Relaxed structures from a DFT study of Si vacancy in RhSi (P213)

They can include metastable forms and reference structures, such as a clean host or a free molecule. Learned potentials proposed many of the starting structures, and made any amorphous part.

A periodic cell (Rh64Si63), relaxed in r2SCAN:
127
Lattice="9.3657 9.3657 0 9.3657 0 9.3657 9.3657 -9.3657 0" pbc="T T T"
Rh 10.04 -8.687 0.646
Rh 5.392 -3.978 0.706
Rh 10.067 -3.973 0.701
Rh 14.768 -3.962 0.714
Si 6.272 -1.596 0.742
Si 10.963 -1.604 0.739
Si 15.663 -1.593 0.747
Rh 5.36 0.709 0.728
Rh 10.073 0.714 0.707
Rh 14.766 0.707 0.717
Si 6.275 3.08 0.744
Si 10.966 3.082 0.727
Si 15.655 3.077 0.744
Rh 10.076 5.382 0.698
Si 10.966 7.766 0.747
Si 10.922 -6.345 0.809
Rh 8.645 -6.303 1.62
Rh 13.343 -6.304 1.629
Si 7.769 -3.947 1.605
Si 12.455 -3.936 1.597
Rh 3.972 -1.649 1.636
Rh 8.652 -1.628 1.631
Rh 13.338 -1.627 1.63
Rh 18.019 -1.635 1.62
Si 7.752 0.741 1.6
Si 12.449 0.741 1.596
Rh 8.655 3.052 1.63
Rh 13.335 3.051 1.627
Si 7.769 5.433 1.602
Si 12.446 5.42 1.598
Si 2.981 0.787 1.663
Si 17.2 0.785 1.662
Rh 11.028 -5.33 3.015
Rh 20.367 -0.767 3.041
Rh 10.995 -0.708 3.048
Rh 15.689 -0.701 3.05
Rh 10.993 3.976 3.048
Rh 15.681 3.982 3.042
Rh 15.691 -5.381 3.051
Si 10.105 -3.082 3.084
Si 14.805 -3.066 3.085
Rh 6.311 -0.712 3.054
Si 5.41 1.6 3.088
Si 10.104 1.604 3.079
Si 14.789 1.598 3.08
Si 10.113 6.297 3.082
Si 14.79 6.284 3.087
Si 13.307 -5.43 3.941
Si 8.621 -0.742 3.941
Si 13.314 -0.738 3.941
Si 18.053 -0.639 3.895
Si 13.312 3.943 3.939
Si 18.052 3.873 3.897
Si 8.625 3.956 3.942
Si 13.276 8.642 3.934
Rh 12.474 -7.724 3.976
Rh 7.742 -3.058 3.976
Rh 12.429 -3.03 3.987
Rh 17.119 -3.019 3.973
Rh 7.731 1.634 3.969
Rh 12.415 1.634 3.971
Rh 17.037 1.668 4.004
Rh 12.431 6.299 3.984
Si 20.286 3.02 5.321
Rh 14.774 -8.667 5.406
Si 15.653 -6.282 5.421
Rh 10.075 -3.982 5.383
Rh 14.77 -3.97 5.385
Rh 19.444 -3.97 5.395
Si 10.966 -1.607 5.42
Si 15.667 -1.59 5.425
Si 20.325 -1.569 5.406
Rh 10.073 0.712 5.391
Rh 14.737 0.696 5.404
Rh 19.432 0.706 5.449
Si 10.966 3.086 5.424
Si 15.643 3.085 5.43
Rh 14.767 5.392 5.399
Si 15.651 7.761 5.422
Rh 13.356 -6.319 6.312
Rh 18.022 -6.31 6.31
Si 12.449 -3.959 6.272
Si 17.133 -3.931 6.279
Rh 8.655 -1.631 6.31
Rh 13.351 -1.644 6.326
Rh 18.027 -1.63 6.331
Rh 22.703 -1.63 6.313
Si 7.764 0.744 6.287
Si 12.445 0.741 6.289
Si 17.137 0.741 6.282
Si 21.797 0.748 6.251
Rh 13.335 3.053 6.313
Rh 18.011 3.053 6.318
Si 12.447 5.422 6.287
Si 17.137 5.41 6.276
Rh 15.685 -5.39 7.732
Rh 20.366 -5.4 7.741
Rh 11.012 -0.722 7.712
Rh 15.677 -0.702 7.745
Rh 20.375 -0.723 7.749
Rh 25.047 -0.717 7.742
Rh 15.669 3.969 7.743
Rh 20.363 3.954 7.701
Si 19.476 6.268 7.748
Si 14.791 -3.084 7.766
Si 19.477 -3.083 7.764
Si 10.109 1.602 7.765
Si 14.773 1.597 7.78
Si 19.473 1.594 7.751
Si 24.154 1.596 7.765
Si 14.79 6.282 7.766
Si 17.996 -5.428 8.63
Si 13.297 -0.742 8.642
Si 17.989 -0.739 8.628
Si 22.677 -0.74 8.626
Si 13.3 3.936 8.638
Si 17.992 3.938 8.615
Si 22.669 3.94 8.613
Rh 17.104 6.305 8.644
Si 17.988 8.618 8.618
Rh 17.091 -7.725 8.656
Rh 12.409 -3.062 8.652
Rh 17.097 -3.05 8.66
Rh 21.79 -3.059 8.656
Rh 12.408 1.632 8.664
Rh 17.088 1.632 8.666
Rh 21.785 1.629 8.652
